Relaxed crystal structures

TiGe2N4 (Fd-3m), relaxed in r2SCAN:
{"group": "Fd-3m", "origin": 2, "cell": {"a": 8.332}, "sites": [["Ti", "8a", 0.125, 0.125, 0.125], ["Ge", "16d", 0.5, 0.5, 0.5], ["N", "32e", 0.2593, 0.2593, 0.2593]]}

TiGe2N4 (P4122), relaxed in r2SCAN:
{"group": "P4_122", "cell": {"a": 5.891, "c": 8.26}, "sites": [["Ge", "4a", 0, 0.2487, 0], ["Ti", "4b", 0.5, 0.2558, 0], ["Ge", "4c", 0.2448, 0.2448, 0.375], ["N", "8d", 0.9867, 0.2456, 0.2396], ["N", "8d", 0.51, 0.2467, 0.2469]]}

TiGe2N4 (R-3m), relaxed in r2SCAN:
{"group": "R-3m", "cell": {"a": 3.055, "c": 29.797}, "sites": [["Ti", "3a", 0, 0, 0], ["N", "6c", 0, 0, 0.2972], ["Ge", "6c", 0, 0, 0.2349], ["N", "6c", 0, 0, 0.1178]]}

TiGe2N4 (R-3m), relaxed in r2SCAN:
{"group": "R-3m", "cell": {"a": 3.047, "c": 30.929}, "sites": [["Ti", "3a", 0, 0, 0], ["N", "6c", 0, 0, 0.3683], ["Ge", "6c", 0, 0, 0.4283], ["N", "6c", 0, 0, 0.2194]]}

TiGe2N4 (P63/mmc), relaxed in r2SCAN:
{"group": "P6_3/mmc", "cell": {"a": 3.031, "c": 20.289}, "sites": [["Ti", "2b", 0, 0, 0.25], ["N", "4f", "1/3", "2/3", 0.3069], ["Ge", "4f", "1/3", "2/3", 0.3988], ["N", "4f", "1/3", "2/3", 0.5722]]}

TiGe2N4 (I-42d), relaxed in r2SCAN:
{"group": "I-42d", "cell": {"a": 6.926, "c": 6.894}, "sites": [["Ti", "4b", 0, 0, 0.5], ["Ge", "8d", 0.1147, 0.25, 0.125], ["N", "16e", 0.271, 0.4666, 0.1521]]}

TiGe2N4 (P-3m1), relaxed in r2SCAN+rVV10:
{"group": "P-3m1", "cell": {"a": 3.047, "c": 9.746}, "sites": [["Ti", "1a", 0, 0, 0], ["N", "2d", "1/3", "2/3", 0.1108], ["Ge", "2d", "1/3", "2/3", 0.3011], ["N", "2d", "2/3", "1/3", 0.3603]]}

TiGe2N4 (R-3), relaxed in r2SCAN+rVV10:
{"group": "R-3", "cell": {"a": 14.05, "c": 9.469}, "sites": [["Ti", "18f", 0.1896, 0.9762, 0.7509], ["Ge", "18f", 0.1918, 0.9801, 0.4161], ["Ge", "18f", 0.193, 0.9765, 0.0829], ["N", "18f", 0.208, 0.1204, 0.7503], ["N", "18f", 0.3361, 0.0024, 0.7496], ["N", "18f", 0.1181, 0.9028, 0.9229], ["N", "18f", 0.1195, 0.9094, 0.5778]]}

TiGe2N4 (Pnma), relaxed in r2SCAN:
{"group": "Pnma", "cell": {"a": 8, "b": 3.049, "c": 14.002}, "sites": [["Ti", "4c", 0.0057, 0.25, 0.221], ["Ge", "4c", 0.2063, 0.25, 0.5854], ["Ge", "4c", 0.3141, 0.25, 0.8818], ["N", "4c", 0.0287, 0.25, 0.67], ["N", "4c", 0.2761, 0.25, 0.3292], ["N", "4c", 0.3056, 0.25, 0.0118], ["N", "4c", 0.3954, 0.25, 0.6575]]}

TiGe2N4 (Pnma), relaxed in r2SCAN+rVV10:
{"group": "Pnma", "cell": {"a": 7.957, "b": 3.047, "c": 13.961}, "sites": [["Ti", "4c", 0.0034, 0.25, 0.2217], ["Ge", "4c", 0.2102, 0.25, 0.5846], ["Ge", "4c", 0.3164, 0.25, 0.8809], ["N", "4c", 0.0327, 0.25, 0.6697], ["N", "4c", 0.2707, 0.25, 0.3264], ["N", "4c", 0.3031, 0.25, 0.0109], ["N", "4c", 0.4005, 0.25, 0.6565]]}
